Relaxed structures from a DFT study of S on C's site at the Si core of the basal 30° Shockley partial in SiC (P63mc)

They can include metastable forms and reference structures, such as a clean host or a free molecule. Learned potentials proposed many of the starting structures, and made any amorphous part.

The defect in the dipole's cell (C447SSi448), relaxed in r2SCAN:
896
Lattice="19.1785 -20.1684 -0.681 18.2296 20.1684 0.7312 0 0 12.3107" pbc="T T T"
C 20.7 -0.313 0.016
Si 11.867 0.264 0.047
Si 17.141 0.311 0.035
Si 20.81 -2.201 0.137
C 15.393 -0.33 0.09
C 17.275 -17.953 0.184
Si 20.839 -17.331 0.188
C 20.891 -15.441 0.245
C 20.893 -5.355 0.244
Si 19.101 -4.73 0.231
C 19.047 -2.834 0.162
C 24.422 -2.808 0.19
Si 15.488 -2.219 0.195
Si 26.193 -2.154 0.21
Si 27.368 0.674 0.158
C 15.559 -15.426 0.288
Si 19.117 -14.807 0.258
C 19.145 -12.911 0.293
C 24.503 -12.929 0.312
Si 15.591 -12.284 0.332
Si 20.927 -12.291 0.292
C 15.594 -10.399 0.329
C 20.933 -10.398 0.303
Si 17.371 -9.77 0.304
Si 22.713 -9.767 0.323
C 17.362 -7.877 0.286
C 22.705 -7.864 0.317
Si 15.582 -7.259 0.301
Si 20.916 -7.247 0.284
C 15.561 -5.374 0.274
Si 13.78 -4.755 0.314
Si 24.461 -4.706 0.28
C 13.74 -2.862 0.277
Si 10.248 -2.318 0.337
C 13.811 -12.894 0.375
C 10.258 -10.387 0.433
C 26.288 -10.408 0.382
Si 12.038 -9.77 0.381
Si 28.07 -9.778 0.447
C 12.033 -7.889 0.36
Si 10.252 -7.284 0.42
Si 26.279 -7.229 0.392
C 10.248 -5.412 0.423
C 26.27 -5.318 0.362
C 28.064 -7.863 0.471
Si 8.478 -4.784 0.496
Si 29.901 -4.735 0.547
C 8.485 -2.906 0.534
C 31.675 -5.361 0.589
C 29.928 -2.824 0.584
Si 4.998 -2.221 0.647
Si 8.666 0.247 0.59
C 3.219 -2.845 0.661
Si 31.753 -2.194 0.674
C 5.075 -0.328 0.744
C 31.891 -0.294 0.833
Si 3.327 0.314 0.771
Si 35.431 0.33 0.828
C 3.428 2.203 0.867
Si 7.051 2.786 0.934
C 8.848 2.114 0.987
C 30.217 2.309 1.041
Si 33.75 2.86 0.963
C 7.092 4.683 0.993
Si 5.304 5.335 0.961
Si 7.112 7.855 1.038
Si 30.271 0.482 1.141
Si 10.698 5.293 1.12
Si 32.03 5.385 1.077
C 10.691 7.208 1.121
Si 28.487 3.004 1.168
C 28.492 4.845 1.18
C 26.709 7.305 1.241
Si 12.473 7.848 1.204
Si 28.492 7.909 1.181
C 12.465 9.75 1.213
Si 24.927 10.401 1.232
C 24.928 12.282 1.225
Si 12.475 12.911 1.243
C 24.993 2.254 1.334
C 12.498 4.682 1.258
C 23.179 4.755 1.331
Si 16.077 5.348 1.329
Si 21.401 5.374 1.349
Si 26.709 5.432 1.257
C 16.053 7.244 1.284
C 21.383 7.265 1.314
Si 17.828 7.875 1.306
Si 23.153 7.9 1.291
C 17.818 9.764 1.292
C 23.149 9.778 1.27
Si 14.25 10.385 1.259
Si 19.597 10.399 1.293
C 14.254 12.286 1.277
C 19.603 12.292 1.299
Si 17.828 12.915 1.305
Si 23.158 12.91 1.271
C 17.852 14.804 1.334
C 23.173 14.792 1.299
Si 16.082 15.438 1.331
Si 21.409 15.432 1.334
C 14.34 2.189 1.424
C 19.703 2.215 1.435
Si 12.523 2.784 1.354
Si 17.915 2.837 1.432
Si 23.213 2.869 1.386
C 17.865 4.726 1.362
C 16.131 17.334 1.389
Si 17.924 17.967 1.409
C 23.318 -0.303 1.543
Si 19.799 0.32 1.541
Si 25.034 0.351 1.474
C 18.007 19.86 1.488
C 18.054 -0.322 1.579
Si 14.45 0.298 1.602
C 19.935 -17.957 1.712
Si 18.17 -17.324 1.733
C 16.391 -2.846 1.734
C 21.721 -2.826 1.699
Si 18.145 -2.21 1.689
Si 23.488 -2.188 1.696
C 12.661 -0.352 1.695
C 18.222 -15.435 1.792
Si 16.453 -14.803 1.827
Si 21.794 -14.817 1.794
C 21.821 -12.916 1.828
Si 18.256 -12.288 1.838
Si 23.607 -12.298 1.849
C 18.262 -10.399 1.842
Si 20.039 -9.769 1.839
C 14.694 -7.877 1.849
C 20.03 -7.872 1.825
Si 18.246 -7.252 1.818
C 18.223 -5.364 1.782
C 23.576 -5.34 1.821
Si 16.438 -4.739 1.795
Si 21.774 -4.722 1.778
C 27.195 -2.725 1.817
Si 12.826 -2.234 1.809
C 16.477 -12.908 1.861
Si 12.931 -12.267 1.924
C 12.929 -10.39 1.912
C 23.61 -10.399 1.868
Si 14.705 -9.767 1.871
Si 25.392 -9.768 1.913
C 25.384 -7.856 1.92
Si 12.913 -7.264 1.886
Si 23.593 -7.237 1.861
C 12.893 -5.377 1.869
Si 11.112 -4.757 1.945
Si 27.183 -4.668 1.903
Si 9.365 -9.772 1.98
C 9.362 -7.897 1.965
Si 7.589 -7.275 2.024
Si 28.962 -7.238 2.03
C 7.597 -5.4 2.046
C 28.969 -5.329 2.046
C 11.066 -2.831 1.951
Si 5.837 -4.749 2.104
Si 7.664 -2.259 2.115
Si 29.035 -2.162 2.129
Si 32.583 -4.726 2.153
C 5.875 -2.856 2.16
C 32.626 -2.825 2.212
Si 2.348 -2.207 2.21
C 7.827 -0.368 2.193
Si 34.434 -2.196 2.255
C 2.422 -0.313 2.287
Si 0.671 0.323 2.308
Si 6.026 0.287 2.273
C 34.529 -0.303 2.356
Si 32.781 0.347 2.416
Si 27.605 0.566 2.431
C 6.127 2.174 2.44
Si 4.345 2.819 2.424
C 29.249 -0.281 2.47
C 32.858 2.231 2.497
C 4.397 4.712 2.483
Si 9.78 2.725 2.617
Si 31.118 2.892 2.589
C 9.792 4.643 2.623
C 31.137 4.773 2.631
Si 8.001 5.305 2.556
C 8.009 7.218 2.582
C 27.619 2.386 2.734
Si 29.379 5.432 2.712
C 29.381 7.306 2.714
Si 9.793 7.843 2.65
C 9.787 9.75 2.676
Si 11.569 10.386 2.742
Si 25.844 2.929 2.848
C 25.824 4.797 2.811
Si 13.395 5.326 2.799
C 13.376 7.228 2.759
C 24.043 7.284 2.827
Si 15.155 7.863 2.81
Si 20.493 7.885 2.85
Si 25.818 7.908 2.786
C 15.144 9.757 2.805
C 20.486 9.771 2.831
C 25.815 9.78 2.764
Si 16.926 10.393 2.828
Si 22.262 10.404 2.813
C 11.568 12.295 2.767
C 16.931 12.29 2.839
C 22.267 12.291 2.812
Si 15.153 12.913 2.826
Si 20.495 12.915 2.838
C 11.607 2.135 2.896
C 22.35 2.229 2.943
C 15.191 4.712 2.869
C 20.525 4.736 2.9
Si 18.744 5.361 2.894
Si 24.052 5.4 2.855
C 18.721 7.255 2.852
C 15.177 14.806 2.855
C 20.516 14.801 2.867
Si 18.749 15.436 2.883
C 18.795 17.329 2.938
C 26.032 -0.254 3.022
C 17.036 2.206 2.98
Si 15.238 2.823 2.952
Si 20.571 2.849 2.961
C 15.401 -0.334 3.134
C 20.688 -0.313 3.101
Si 17.146 0.31 3.093
Si 22.428 0.335 3.062
C 19.045 -2.835 3.243
Si 20.806 -2.201 3.218
C 17.28 -17.953 3.263
Si 20.84 -17.331 3.264
C 20.893 -15.441 3.323
Si 19.119 -14.808 3.335
C 15.562 -5.374 3.348
C 20.892 -5.355 3.323
Si 19.1 -4.73 3.311
C 13.741 -2.866 3.334
C 24.439 -2.792 3.265
Si 15.489 -2.222 3.261
Si 26.223 -2.127 3.291
Si 11.79 0.254 3.296
C 15.561 -15.425 3.367
C 19.145 -12.911 3.371
C 24.501 -12.926 3.39
Si 15.593 -12.281 3.408
Si 20.928 -12.291 3.369
C 15.596 -10.397 3.403
C 20.933 -10.398 3.38
Si 17.371 -9.769 3.381
Si 22.713 -9.767 3.401
C 12.033 -7.889 3.437
C 17.362 -7.876 3.362
C 22.703 -7.865 3.395
Si 15.582 -7.259 3.379
Si 20.915 -7.247 3.363
C 26.278 -5.306 3.433
Si 13.781 -4.757 3.386
Si 24.472 -4.696 3.357
C 13.814 -12.889 3.453
C 10.257 -10.385 3.512
C 26.288 -10.408 3.46
Si 12.038 -9.77 3.457
Si 28.069 -9.776 3.525
C 28.064 -7.863 3.549
Si 10.252 -7.285 3.489
Si 26.282 -7.22 3.466
C 10.246 -5.415 3.493
Si 8.475 -4.79 3.585
Si 29.892 -4.705 3.616
C 8.473 -2.917 3.645
Si 10.227 -2.316 3.598
C 31.67 -5.354 3.666
C 3.22 -2.844 3.732
C 29.93 -2.804 3.669
Si 4.999 -2.22 3.716
Si 31.749 -2.187 3.763
C 5.085 -0.327 3.787
Si 3.332 0.314 3.827
Si 8.593 0.262 3.839
C 31.863 -0.296 3.93
Si 35.434 0.33 3.909
C 3.431 2.202 3.941
Si 30.117 0.373 4.016
Si 7.037 2.801 4.019
Si 33.757 2.857 4.037
Si 5.301 5.34 4.039
C 8.813 2.137 4.083
C 30.211 2.256 4.115
C 7.084 4.693 4.072
Si 7.111 7.854 4.116
C 10.218 -0.507 4.159
Si 10.7 5.293 4.194
Si 32.033 5.393 4.161
C 10.692 7.208 4.197
Si 28.484 2.947 4.257
C 12.504 4.686 4.329
C 28.489 4.815 4.258
Si 26.715 5.42 4.331
C 26.711 7.298 4.318
Si 12.473 7.848 4.281
Si 28.491 7.911 4.261
C 12.465 9.75 4.29
C 23.15 9.777 4.347
Si 14.249 10.387 4.336
Si 24.927 10.402 4.31
C 24.929 12.283 4.302
Si 12.472 12.918 4.32
Si 23.158 12.91 4.346
C 24.991 2.261 4.407
Si 12.536 2.794 4.425
C 17.863 4.724 4.44
C 23.18 4.755 4.409
Si 16.075 5.347 4.407
Si 21.403 5.374 4.427
C 16.052 7.244 4.361
C 21.384 7.265 4.391
Si 17.828 7.875 4.383
Si 23.154 7.898 4.368
C 17.818 9.764 4.37
Si 19.597 10.399 4.371
C 14.252 12.288 4.355
C 19.603 12.292 4.377
Si 17.828 12.915 4.383
C 17.852 14.804 4.412
C 23.173 14.792 4.372
Si 16.083 15.438 4.409
Si 21.41 15.432 4.409
Si 25.093 0.369 4.524
C 14.357 2.191 4.496
C 19.7 2.215 4.515
Si 17.912 2.835 4.511
Si 23.218 2.868 4.459
C 16.132 17.333 4.465
Si 17.925 17.967 4.486
C 23.349 -0.291 4.6
Si 19.789 0.32 4.622
C 18.009 19.86 4.565
C 18.036 -0.32 4.66
Si 14.534 0.297 4.665
C 19.941 -17.958 4.79
Si 18.176 -17.327 4.809
C 16.38 -2.842 4.814
C 21.728 -2.822 4.774
Si 18.138 -2.209 4.768
Si 23.496 -2.176 4.767
C 12.846 -0.367 4.752
C 18.223 -15.436 4.869
Si 16.454 -14.799 4.904
Si 21.792 -14.813 4.873
C 16.478 -12.905 4.939
C 21.82 -12.914 4.906
Si 18.257 -12.287 4.916
Si 23.607 -12.298 4.928
C 18.261 -10.398 4.919
C 23.61 -10.399 4.946
Si 14.709 -9.773 4.949
Si 20.039 -9.768 4.917
C 14.705 -7.89 4.927
C 20.028 -7.871 4.903
Si 18.244 -7.252 4.896
Si 23.594 -7.235 4.936
C 12.927 -5.417 4.947
C 18.22 -5.363 4.861
C 23.579 -5.338 4.894
Si 16.433 -4.737 4.873
Si 21.778 -4.719 4.854
C 27.192 -2.737 4.894
Si 12.871 -2.261 4.883
Si 12.93 -12.266 5.001
C 12.929 -10.389 4.99
Si 25.392 -9.766 4.989
C 9.364 -7.889 5.044
C 25.385 -7.853 4.994
Si 12.93 -7.284 4.964
Si 11.152 -4.837 5.019
Si 27.184 -4.665 4.978
C 11.166 -3.008 5.021
Si 9.366 -9.768 5.059
Si 7.588 -7.277 5.104
Si 28.963 -7.234 5.104
C 7.589 -5.405 5.126
C 28.97 -5.327 5.118
Si 5.828 -4.755 5.182
Si 32.585 -4.729 5.226
C 5.842 -2.87 5.24
Si 7.601 -2.251 5.197
Si 29.018 -2.145 5.203
C 32.637 -2.834 5.287
Si 2.356 -2.207 5.287
Si 34.437 -2.198 5.33
C 7.615 -0.358 5.293
C 2.443 -0.313 5.362
C 34.535 -0.304 5.428
Si 0.681 0.322 5.384
Si 5.929 0.303 5.364
C 29.153 -0.259 5.499
Si 32.787 0.34 5.457
C 6.103 2.188 5.52
Si 4.334 2.831 5.504
C 32.856 2.229 5.568
Si 31.105 2.885 5.645
C 4.391 4.72 5.562
Si 8.003 5.306 5.633
Si 9.799 2.738 5.684
C 9.798 4.65 5.7
C 31.138 4.767 5.699
C 8.009 7.218 5.66
Si 9.793 7.843 5.728
C 27.587 2.373 5.793
Si 29.382 5.424 5.775
C 13.375 7.226 5.837
C 29.382 7.302 5.788
C 9.788 9.75 5.753
C 25.816 9.781 5.841
Si 11.569 10.387 5.819
C 11.568 12.296 5.843
C 10.243 -0.516 5.898
Si 25.836 2.931 5.914
C 15.189 4.712 5.949
C 25.822 4.799 5.89
Si 13.393 5.323 5.88
Si 24.051 5.402 5.932
C 18.721 7.255 5.929
C 24.042 7.285 5.905
Si 15.154 7.863 5.888
Si 20.494 7.885 5.927
Si 25.819 7.907 5.862
C 15.144 9.756 5.882
C 20.486 9.77 5.909
Si 16.926 10.392 5.905
Si 22.263 10.403 5.89
C 16.932 12.289 5.917
C 22.268 12.292 5.89
Si 15.154 12.912 5.903
Si 20.496 12.916 5.916
C 15.179 14.804 5.932
C 20.518 14.802 5.944
C 11.638 2.153 5.955
C 22.356 2.23 6.019
Si 15.234 2.822 6.033
Si 20.575 2.848 6.038
C 20.527 4.736 5.977
Si 18.745 5.36 5.971
Si 18.751 15.437 5.96
C 18.798 17.331 6.015
C 25.942 -0.289 6.057
Si 22.448 0.336 6.125
Si 27.585 0.555 6.148
C 17.033 2.206 6.062
C 15.392 -0.33 6.245
C 20.701 -0.312 6.174
Si 11.867 0.264 6.202
Si 17.14 0.311 6.191
C 17.28 -17.953 6.336
Si 20.839 -17.331 6.344
C 19.047 -2.834 6.317
C 24.427 -2.804 6.343
Si 20.811 -2.2 6.292
Si 26.201 -2.141 6.348
C 15.562 -15.424 6.441
C 20.892 -15.441 6.401
Si 19.118 -14.807 6.414
C 19.145 -12.91 6.449
Si 20.928 -12.291 6.447
C 17.362 -7.877 6.442
Si 20.916 -7.246 6.44
C 15.561 -5.374 6.429
C 20.893 -5.354 6.399
Si 19.101 -4.729 6.387
Si 24.468 -4.701 6.433
C 13.74 -2.862 6.433
Si 15.488 -2.219 6.351
C 13.812 -12.893 6.529
C 24.503 -12.929 6.468
Si 15.591 -12.283 6.487
C 15.595 -10.398 6.484
C 20.933 -10.398 6.458
C 26.288 -10.409 6.536
Si 12.038 -9.77 6.537
Si 17.371 -9.77 6.46
Si 22.713 -9.766 6.478
C 12.032 -7.889 6.515
C 22.704 -7.864 6.471
Si 15.582 -7.259 6.457
Si 26.282 -7.221 6.542
C 26.276 -5.306 6.509
Si 13.78 -4.755 6.469
Si 10.248 -2.318 6.492
C 10.258 -10.388 6.589
Si 28.069 -9.777 6.601
C 28.064 -7.865 6.623
Si 10.252 -7.284 6.576
C 10.248 -5.412 6.578
C 31.672 -5.356 6.742
Si 8.478 -4.784 6.651
Si 29.896 -4.708 6.681
C 8.485 -2.906 6.69
C 29.94 -2.808 6.732
Si 8.666 0.247 6.745
C 3.219 -2.845 6.816
Si 4.998 -2.221 6.802
Si 31.759 -2.191 6.825
C 5.075 -0.328 6.9
Si 3.327 0.314 6.926
C 31.891 -0.298 6.973
Si 35.438 0.329 6.975
Si 30.161 0.364 7.027
C 3.429 2.203 7.023
C 8.848 2.114 7.142
Si 7.051 2.785 7.089
Si 33.755 2.86 7.11
C 7.092 4.683 7.148
Si 5.304 5.335 7.116
C 30.208 2.255 7.172
Si 32.032 5.387 7.227
Si 7.112 7.854 7.193
Si 28.49 2.977 7.301
C 28.494 4.83 7.33
Si 10.698 5.293 7.275
C 10.691 7.208 7.277
Si 28.492 7.907 7.337
C 12.498 4.682 7.413
Si 26.714 5.423 7.408
C 16.053 7.244 7.438
C 26.711 7.299 7.396
Si 12.473 7.848 7.359
Si 23.155 7.897 7.445
C 12.465 9.75 7.367
C 17.818 9.764 7.447
C 23.149 9.776 7.425
Si 14.249 10.386 7.414
Si 19.597 10.399 7.448
Si 24.927 10.4 7.388
C 14.253 12.288 7.432
C 24.928 12.281 7.381
Si 12.473 12.916 7.396
Si 23.158 12.909 7.426
C 24.998 2.25 7.486
Si 12.523 2.784 7.51
Si 23.221 2.865 7.539
C 17.865 4.726 7.517
C 23.182 4.752 7.486
Si 16.077 5.348 7.484
Si 21.404 5.373 7.504
C 21.384 7.264 7.469
Si 17.828 7.875 7.461
C 19.603 12.292 7.454
Si 17.828 12.914 7.46
C 17.853 14.803 7.489
C 23.173 14.792 7.455
Si 16.083 15.437 7.485
Si 21.409 15.432 7.489
C 16.133 17.332 7.542
Si 25.071 0.351 7.602
C 14.34 2.189 7.58
C 19.703 2.215 7.591
Si 17.915 2.837 7.587
Si 17.926 17.966 7.563
C 18.013 19.859 7.639
C 18.054 -0.322 7.734
C 23.339 -0.299 7.691
Si 19.799 0.32 7.696
Si 18.145 -2.21 7.844
Si 23.493 -2.184 7.846
Si 14.449 0.298 7.758
C 19.935 -17.957 7.868
Si 18.17 -17.324 7.887
C 18.222 -15.436 7.947
Si 21.794 -14.817 7.95
C 18.223 -5.364 7.938
Si 21.776 -4.721 7.931
C 16.391 -2.846 7.89
C 21.725 -2.824 7.853
C 12.661 -0.352 7.851
Si 16.454 -14.804 7.981
C 16.477 -12.909 8.017
C 21.821 -12.917 7.984
Si 18.256 -12.289 7.993
Si 23.607 -12.298 8.005
C 18.262 -10.399 7.997
C 23.609 -10.4 8.023
Si 14.704 -9.768 8.026
Si 20.039 -9.769 7.994
C 14.694 -7.877 8.005
C 20.03 -7.872 7.98
Si 12.913 -7.264 8.042
Si 18.246 -7.252 7.973
Si 23.593 -7.237 8.014
C 12.893 -5.378 8.025
C 23.577 -5.339 7.973
Si 16.439 -4.739 7.95
C 27.205 -2.73 7.967
Si 12.826 -2.234 7.964
Si 12.93 -12.269 8.077
C 12.928 -10.392 8.067
Si 9.365 -9.773 8.136
Si 25.392 -9.769 8.065
C 9.361 -7.897 8.121
C 25.384 -7.857 8.069
Si 11.112 -4.757 8.101
Si 27.186 -4.67 8.051
C 11.065 -2.831 8.106
Si 7.589 -7.275 8.18
Si 28.962 -7.242 8.177
C 7.597 -5.4 8.201
C 28.971 -5.336 8.186
Si 5.837 -4.749 8.259
Si 32.586 -4.73 8.3
C 5.875 -2.856 8.316
Si 7.664 -2.259 8.271
Si 29.048 -2.172 8.259
C 7.827 -0.368 8.348
C 32.634 -2.83 8.365
Si 2.348 -2.207 8.366
Si 34.44 -2.197 8.406
C 2.422 -0.313 8.442
Si 6.025 0.287 8.429
C 34.541 -0.304 8.5
Si 0.671 0.323 8.463
Si 32.796 0.345 8.521
Si 27.633 0.548 8.5
C 29.284 -0.302 8.553
C 6.127 2.174 8.596
C 32.862 2.228 8.642
Si 4.345 2.819 8.579
C 4.397 4.712 8.639
Si 31.118 2.884 8.693
Si 8.001 5.305 8.711
C 8.009 7.218 8.738
Si 9.78 2.725 8.772
C 9.792 4.643 8.778
C 31.137 4.767 8.773
Si 9.793 7.843 8.805
C 9.787 9.75 8.83
C 27.626 2.363 8.874
Si 29.377 5.423 8.86
C 13.376 7.228 8.914
C 29.381 7.299 8.869
Si 25.82 7.905 8.94
C 25.815 9.778 8.919
Si 11.57 10.384 8.896
C 11.569 12.293 8.92
Si 25.855 2.919 8.992
C 15.191 4.712 9.024
C 25.828 4.79 8.964
Si 13.395 5.326 8.954
Si 18.744 5.36 9.049
Si 24.055 5.397 9.008
C 18.721 7.255 9.007
C 24.044 7.282 8.983
Si 15.155 7.863 8.965
Si 20.493 7.885 9.004
C 15.145 9.756 8.959
C 20.486 9.77 8.986
Si 16.926 10.392 8.983
Si 22.262 10.403 8.967
C 16.932 12.289 8.994
C 22.267 12.291 8.967
Si 15.155 12.911 8.98
Si 20.495 12.915 8.993
C 15.18 14.805 9.009
C 20.516 14.801 9.022
Si 18.749 15.436 9.038
C 11.607 2.135 9.051
C 17.036 2.206 9.135
C 22.353 2.229 9.096
Si 15.238 2.823 9.107
Si 20.573 2.848 9.115
C 20.526 4.736 9.055
C 18.794 17.329 9.093
C 26.057 -0.255 9.165
Si 17.146 0.31 9.248
Si 22.434 0.334 9.207
C 15.401 -0.334 9.289
C 20.691 -0.313 9.253
C 17.278 -17.954 9.417
Si 20.839 -17.331 9.42
C 19.046 -2.834 9.398
C 24.441 -2.794 9.417
Si 15.489 -2.222 9.416
Si 20.808 -2.2 9.371
Si 26.221 -2.128 9.423
C 15.56 -15.427 9.52
C 20.892 -15.441 9.478
Si 19.118 -14.809 9.491
C 19.145 -12.912 9.527
C 24.501 -12.926 9.545
Si 20.927 -12.292 9.525
C 20.933 -10.399 9.536
Si 17.371 -9.77 9.537
C 17.362 -7.877 9.518
C 22.704 -7.866 9.549
Si 15.582 -7.26 9.534
Si 20.916 -7.247 9.518
C 15.562 -5.374 9.504
C 20.893 -5.355 9.478
Si 13.781 -4.757 9.542
Si 19.1 -4.73 9.466
Si 24.469 -4.699 9.508
C 13.741 -2.866 9.489
Si 11.79 0.254 9.451
C 13.813 -12.893 9.606
Si 15.592 -12.283 9.563
C 15.595 -10.399 9.559
C 26.288 -10.408 9.614
Si 12.038 -9.771 9.612
Si 22.713 -9.768 9.555
C 12.033 -7.89 9.592
Si 10.252 -7.285 9.644
Si 26.279 -7.23 9.616
C 10.247 -5.415 9.649
C 26.273 -5.319 9.578
C 10.257 -10.387 9.667
Si 28.07 -9.778 9.679
C 28.065 -7.864 9.702
Si 8.475 -4.79 9.74
Si 29.902 -4.75 9.743
C 31.678 -5.366 9.819
C 8.473 -2.917 9.8
C 29.946 -2.849 9.794
Si 10.227 -2.316 9.753
C 3.219 -2.844 9.888
Si 4.999 -2.22 9.871
Si 31.763 -2.203 9.91
C 5.084 -0.327 9.943
Si 30.295 0.469 9.872
Si 3.331 0.314 9.983
Si 8.593 0.262 9.994
C 31.921 -0.311 10.068
Si 35.431 0.329 10.061
C 3.431 2.202 10.097
C 8.813 2.137 10.238
Si 7.037 2.801 10.174
Si 33.755 2.855 10.184
C 7.084 4.693 10.227
Si 5.301 5.34 10.195
C 10.218 -0.507 10.315
C 30.224 2.276 10.253
Si 10.7 5.293 10.349
Si 32.031 5.388 10.308
Si 7.111 7.854 10.271
Si 28.481 2.937 10.394
C 28.488 4.804 10.411
C 10.691 7.208 10.353
Si 12.473 7.847 10.436
Si 28.491 7.909 10.415
C 12.466 9.749 10.445
C 12.504 4.686 10.484
Si 26.715 5.419 10.482
C 16.052 7.243 10.517
C 21.383 7.265 10.546
C 26.711 7.296 10.473
Si 17.828 7.875 10.539
Si 23.153 7.899 10.521
C 17.818 9.764 10.525
C 23.149 9.778 10.501
Si 14.251 10.384 10.492
Si 19.597 10.399 10.526
Si 24.927 10.402 10.464
C 14.256 12.285 10.51
C 19.603 12.292 10.532
C 24.928 12.283 10.457
Si 12.476 12.908 10.473
Si 17.828 12.915 10.538
Si 23.158 12.91 10.501
C 23.173 14.792 10.528
C 24.995 2.262 10.559
Si 12.536 2.794 10.581
Si 23.218 2.868 10.611
C 17.863 4.724 10.595
C 23.18 4.755 10.564
Si 16.075 5.347 10.562
Si 21.402 5.374 10.581
C 17.852 14.804 10.568
Si 16.082 15.438 10.564
Si 21.41 15.432 10.564
C 16.132 17.334 10.622
Si 17.925 17.967 10.642
C 23.347 -0.293 10.746
Si 25.087 0.37 10.655
C 14.357 2.191 10.652
C 19.701 2.215 10.669
Si 17.912 2.835 10.665
C 18.007 19.86 10.721
C 18.037 -0.32 10.815
Si 14.535 0.297 10.82
Si 19.79 0.32 10.775
C 19.938 -17.958 10.946
C 21.728 -2.823 10.928
Si 18.138 -2.209 10.923
Si 23.496 -2.178 10.919
C 12.846 -0.367 10.907
Si 18.173 -17.328 10.965
C 18.221 -15.437 11.025
Si 21.791 -14.813 11.028
C 18.22 -5.363 11.016
C 23.578 -5.34 11.048
Si 16.434 -4.737 11.029
Si 21.778 -4.72 11.008
C 16.38 -2.842 10.969
C 27.158 -2.782 11.049
Si 12.871 -2.261 11.038
Si 16.451 -14.801 11.06
C 16.476 -12.907 11.094
C 21.82 -12.914 11.062
Si 18.256 -12.288 11.071
Si 23.606 -12.298 11.083
C 12.929 -10.391 11.145
C 18.261 -10.399 11.075
C 23.61 -10.399 11.101
Si 14.709 -9.774 11.104
Si 20.039 -9.769 11.072
Si 25.392 -9.768 11.144
C 14.705 -7.891 11.082
C 20.029 -7.872 11.058
C 25.386 -7.855 11.149
Si 12.93 -7.284 11.119
Si 18.244 -7.252 11.051
Si 23.594 -7.237 11.091
C 12.927 -5.417 11.102
Si 27.154 -4.711 11.132
Si 12.93 -12.269 11.155
Si 9.367 -9.768 11.213
C 9.364 -7.889 11.199
Si 11.153 -4.837 11.175
C 11.166 -3.008 11.176
Si 7.588 -7.277 11.259
Si 28.962 -7.243 11.26
C 7.589 -5.405 11.281
C 28.968 -5.326 11.271
Si 5.828 -4.755 11.338
Si 28.986 -2.451 11.309
Si 32.584 -4.735 11.382
C 5.842 -2.87 11.395
C 32.633 -2.832 11.446
Si 7.601 -2.251 11.353
Si 2.355 -2.207 11.443
C 7.615 -0.358 11.448
Si 34.438 -2.197 11.488
C 2.44 -0.313 11.519
Si 0.678 0.322 11.541
Si 5.929 0.303 11.52
S 29.109 -0.272 11.606
C 34.531 -0.304 11.588
Si 32.791 0.349 11.619
C 6.103 2.188 11.676
C 32.854 2.23 11.723
Si 4.334 2.831 11.659
C 4.391 4.72 11.717
Si 9.799 2.738 11.84
Si 31.112 2.894 11.799
Si 8.003 5.306 11.788
C 8.009 7.219 11.816
C 9.798 4.651 11.855
C 31.137 4.768 11.853
Si 29.38 5.422 11.927
C 29.381 7.299 11.943
Si 9.793 7.842 11.883
C 9.787 9.75 11.909
C 27.58 2.402 11.961
C 25.817 4.813 12.046
Si 13.393 5.323 12.035
C 13.375 7.226 11.993
Si 15.154 7.862 12.043
Si 25.819 7.908 12.016
C 15.144 9.755 12.038
C 25.816 9.782 11.996
Si 11.569 10.384 11.975
Si 22.263 10.404 12.045
C 11.569 12.294 11.999
C 22.268 12.292 12.045
C 10.243 -0.516 12.054
C 11.638 2.153 12.111
Si 25.814 2.957 12.067
C 15.189 4.712 12.105
C 20.527 4.736 12.132
Si 18.745 5.36 12.126
Si 24.044 5.409 12.088
C 18.721 7.255 12.085
C 24.04 7.289 12.06
Si 20.494 7.885 12.082
C 20.486 9.771 12.064
Si 16.926 10.392 12.061
C 16.932 12.289 12.072
Si 15.154 12.911 12.059
Si 20.496 12.916 12.071
C 15.178 14.804 12.087
C 20.517 14.802 12.1
Si 18.75 15.437 12.116
C 25.881 -0.303 12.218
C 17.033 2.206 12.217
C 22.357 2.229 12.174
Si 15.234 2.822 12.188
Si 20.574 2.848 12.193
C 18.798 17.331 12.171
Si 22.445 0.336 12.277
